Relaxed structures: P-3m1 TiSe2(0001) on Fm-3m AgCl(110)

12 cells of TiSe2(0001) on 6 of AgCl(110), with [11-20] along [1-1-2]; the film is strained by +3.4% and −5.0% in the plane and +1.3% along its normal. The learned potential PET-MAD placed the film on the substrate, for up to three pairs of terminations. DFT then relaxed up to 6 Å on each side of the interface, with the rest of the substrate held and the rest of the film rigid, and the same atoms of each slab alone.

The interface (72 Ag, 72 Cl, 48 Se and 24 Ti atoms), relaxed in r2SCAN+rVV10:
216
Lattice="3.8906 5.5021 0 -15.5623 11.0042 0 0 0 48" pbc="T T F"
Cl -5.828 5.523 7.351
Cl -1.937 5.523 7.351
Cl 1.954 5.523 7.351
Cl -13.609 11.025 7.351
Cl -9.718 11.025 7.351
Cl -5.828 11.025 7.351
Ag -1.95 2.767 7.673
Ag 1.941 2.767 7.673
Ag -9.731 8.269 7.673
Ag -5.84 8.269 7.673
Ag -1.95 8.269 7.673
Ag -9.731 13.771 7.673
Ag 0.01 0.017 9.242
Ag -7.771 5.518 9.242
Ag -3.88 5.519 9.242
Ag 0.01 5.519 9.242
Ag -11.662 11.021 9.242
Ag -7.771 11.021 9.242
Cl -3.894 2.77 9.472
Cl -0.003 2.769 9.472
Cl -11.675 8.272 9.472
Cl -7.785 8.272 9.472
Cl -3.894 8.272 9.472
Cl -11.675 13.774 9.472
Cl -5.828 5.508 11.326
Cl -1.937 5.508 11.326
Cl 1.954 5.508 11.326
Cl -13.609 11.01 11.326
Cl -9.718 11.01 11.326
Cl -5.828 11.01 11.326
Ag -1.95 2.75 11.415
Ag 1.94 2.75 11.415
Ag -9.731 8.252 11.415
Ag -5.841 8.252 11.415
Ag -1.95 8.252 11.415
Ag -9.731 13.754 11.415
Ag 0 0 13.315
Cl -3.891 2.751 13.315
Cl 0 2.751 13.315
Ag -7.781 5.502 13.315
Ag -3.891 5.502 13.315
Ag 0 5.502 13.315
Cl -11.672 8.253 13.315
Cl -7.781 8.253 13.315
Cl -3.891 8.253 13.315
Ag -11.672 11.004 13.315
Ag -7.781 11.004 13.315
Cl -11.672 13.755 13.315
Ag -1.945 2.751 15.26
Ag 1.945 2.751 15.26
Cl -5.836 5.502 15.26
Cl -1.945 5.502 15.26
Cl 1.945 5.502 15.26
Ag -9.726 8.253 15.26
Ag -5.836 8.253 15.26
Ag -1.945 8.253 15.26
Cl -13.617 11.004 15.26
Cl -9.726 11.004 15.26
Cl -5.836 11.004 15.26
Ag -9.726 13.755 15.26
Ag 0 0 17.205
Cl -3.891 2.751 17.205
Cl 0 2.751 17.205
Ag -7.781 5.502 17.205
Ag -3.891 5.502 17.205
Ag 0 5.502 17.205
Cl -11.672 8.253 17.205
Cl -7.781 8.253 17.205
Cl -3.891 8.253 17.205
Ag -11.672 11.004 17.205
Ag -7.781 11.004 17.205
Cl -11.672 13.755 17.205
Ag -1.945 2.751 19.151
Ag 1.945 2.751 19.151
Cl -5.836 5.502 19.151
Cl -1.945 5.502 19.151
Cl 1.945 5.502 19.151
Ag -9.726 8.253 19.151
Ag -5.836 8.253 19.151
Ag -1.945 8.253 19.151
Cl -13.617 11.004 19.151
Cl -9.726 11.004 19.151
Cl -5.836 11.004 19.151
Ag -9.726 13.755 19.151
Ag 0 0 21.096
Cl -3.891 2.751 21.096
Cl 0 2.751 21.096
Ag -7.781 5.502 21.096
Ag -3.891 5.502 21.096
Ag 0 5.502 21.096
Cl -11.672 8.253 21.096
Cl -7.781 8.253 21.096
Cl -3.891 8.253 21.096
Ag -11.672 11.004 21.096
Ag -7.781 11.004 21.096
Cl -11.672 13.755 21.096
Ag -1.945 2.751 23.041
Ag 1.945 2.751 23.041
Cl -5.836 5.502 23.041
Cl -1.945 5.502 23.041
Cl 1.945 5.502 23.041
Ag -9.726 8.253 23.041
Ag -5.836 8.253 23.041
Ag -1.945 8.253 23.041
Cl -13.617 11.004 23.041
Cl -9.726 11.004 23.041
Cl -5.836 11.004 23.041
Ag -9.726 13.755 23.041
Cl 0.016 2.809 24.94
Cl -7.79 8.226 24.936
Cl -3.917 8.204 24.943
Cl -0.012 8.232 24.949
Cl -11.659 8.259 24.93
Cl -11.647 13.784 24.928
Ag 0.028 0.046 24.997
Ag -3.913 5.464 25.047
Ag -11.655 11.022 24.99
Ag -7.781 10.991 24.986
Ag -3.909 10.964 24.997
Ag -0.002 5.523 25.078
Ag -1.913 2.773 26.938
Ag -9.731 8.246 26.884
Ag -5.899 8.18 26.905
Ag -2.03 8.184 26.935
Ag -13.535 13.839 26.881
Ag -9.674 13.818 26.873
Cl -5.957 5.397 27.009
Cl -2.004 5.461 27.025
Cl 2.079 5.584 26.997
Cl -9.7 11.037 26.961
Cl -5.886 10.95 26.975
Cl -13.535 11.099 26.979
Cl 0.126 2.916 28.683
Cl -4.022 8.063 28.724
Cl -7.851 8.181 28.714
Cl -0.039 8.16 28.669
Cl -11.642 8.312 28.699
Cl -11.559 13.889 28.691
Ag -7.794 11.044 28.869
Ag -3.999 10.968 28.915
Ag -15.445 11.083 28.931
Ag -11.611 11.093 28.872
Ag -4.014 5.408 28.964
Ag 0.065 5.524 28.96
Se -4.618 4.382 31.503
Se 0.891 6.622 31.54
Se -2.659 7.082 31.547
Se -6.198 7.577 31.52
Se -9.83 7.992 31.523
Se -4.267 10.371 31.483
Se -7.88 10.762 31.477
Se -11.446 11.235 31.491
Se -15.043 11.635 31.509
Se -9.51 13.973 31.521
Se -13.123 14.406 31.54
Se -1.086 3.92 31.552
Ti -2.514 9.18 33.044
Ti -6.186 9.496 33.024
Ti -9.69 10.067 33.029
Ti -13.379 10.375 33.047
Ti 0.651 2.739 33.082
Ti -2.926 3.109 33.076
Ti 2.582 5.456 33.081
Ti -1.029 5.873 33.11
Ti -4.503 6.456 33.093
Ti -8.168 6.791 33.071
Ti -7.761 12.859 33.058
Ti -11.436 13.168 33.063
Se -1.265 1.914 34.603
Se 0.698 4.662 34.628
Se -2.849 5.164 34.625
Se -6.421 5.609 34.591
Se -0.902 7.944 34.595
Se -4.475 8.402 34.582
Se -8.013 8.874 34.566
Se -11.621 9.276 34.58
Se -6.082 11.598 34.58
Se -9.688 11.997 34.571
Se -13.246 12.478 34.585
Se -11.282 15.236 34.602
Se 0.437 0.768 37.644
Se 2.383 3.519 37.644
Se -1.184 3.978 37.644
Se -4.75 4.436 37.644
Se 0.762 6.729 37.644
Se -2.805 7.187 37.644
Se -6.371 7.646 37.644
Se -9.938 8.104 37.644
Se -4.426 10.397 37.644
Se -7.992 10.855 37.644
Se -11.559 11.314 37.644
Se -9.613 14.065 37.644
Ti 0.516 2.764 39.175
Ti -3.05 3.222 39.175
Ti 2.462 5.515 39.175
Ti -1.105 5.973 39.175
Ti -4.671 6.432 39.175
Ti -8.237 6.89 39.175
Ti -2.726 9.183 39.175
Ti -6.292 9.642 39.175
Ti -9.858 10.1 39.175
Ti -13.425 10.559 39.175
Ti -7.913 12.851 39.175
Ti -11.48 13.31 39.175
Se -1.345 2.027 40.704
Se 0.6 4.778 40.704
Se -2.966 5.237 40.704
Se -6.533 5.695 40.704
Se -1.021 7.988 40.704
Se -4.588 8.446 40.704
Se -8.154 8.905 40.704
Se -11.72 9.363 40.704
Se -6.209 11.656 40.704
Se -9.775 12.114 40.704
Se -13.341 12.573 40.704
Se -11.396 15.324 40.704

The strained slab of P-3m1 TiSe2(0001) alone (48 Se and 24 Ti atoms), relaxed in r2SCAN+rVV10:
72
Lattice="3.8906 5.5021 0 -15.5623 11.0042 0 0 0 22.4" pbc="T T F"
Se -1.031 3.895 6.539
Se -4.622 4.317 6.537
Se 0.914 6.647 6.539
Se -2.677 7.069 6.535
Se -6.219 7.563 6.537
Se -9.81 7.984 6.535
Se -4.272 10.314 6.537
Se -7.864 10.735 6.535
Se -11.405 11.232 6.537
Se -14.998 11.653 6.536
Se -9.46 13.983 6.537
Se -13.053 14.404 6.536
Ti 0.707 2.748 8.079
Ti -2.951 3.078 8.082
Ti 2.653 5.5 8.078
Ti -1.002 5.827 8.078
Ti -4.479 6.414 8.076
Ti -8.137 6.739 8.079
Ti -2.537 9.166 8.079
Ti -6.197 9.492 8.078
Ti -9.666 10.089 8.078
Ti -13.328 10.409 8.078
Ti -7.716 12.838 8.078
Ti -11.384 13.162 8.078
Se -1.223 1.914 9.615
Se 0.722 4.665 9.615
Se -2.819 5.16 9.613
Se -6.411 5.582 9.615
Se -0.874 7.91 9.614
Se -4.465 8.332 9.614
Se -8.005 8.828 9.613
Se -11.599 9.251 9.615
Se -6.061 11.579 9.613
Se -9.654 12.002 9.615
Se -13.194 12.496 9.613
Se -11.249 15.247 9.613
Se 0.468 0.75 12.683
Se 2.413 3.501 12.683
Se -1.153 3.96 12.683
Se -4.719 4.418 12.683
Se 0.792 6.711 12.683
Se -2.774 7.169 12.683
Se -6.34 7.628 12.683
Se -9.907 8.086 12.683
Se -4.395 10.379 12.683
Se -7.961 10.837 12.683
Se -11.528 11.296 12.683
Se -9.582 14.047 12.683
Ti 0.547 2.746 14.214
Ti -3.019 3.204 14.214
Ti 2.492 5.497 14.214
Ti -1.074 5.955 14.214
Ti -4.64 6.414 14.214
Ti -8.207 6.872 14.214
Ti -2.695 9.165 14.214
Ti -6.261 9.623 14.214
Ti -9.828 10.082 14.214
Ti -13.394 10.54 14.214
Ti -7.882 12.833 14.214
Ti -11.449 13.292 14.214
Se -1.315 2.009 15.743
Se 0.631 4.76 15.743
Se -2.936 5.219 15.743
Se -6.502 5.677 15.743
Se -0.99 7.97 15.743
Se -4.557 8.428 15.743
Se -8.123 8.887 15.743
Se -11.689 9.345 15.743
Se -6.178 11.638 15.743
Se -9.744 12.096 15.743
Se -13.311 12.555 15.743
Se -11.365 15.306 15.743
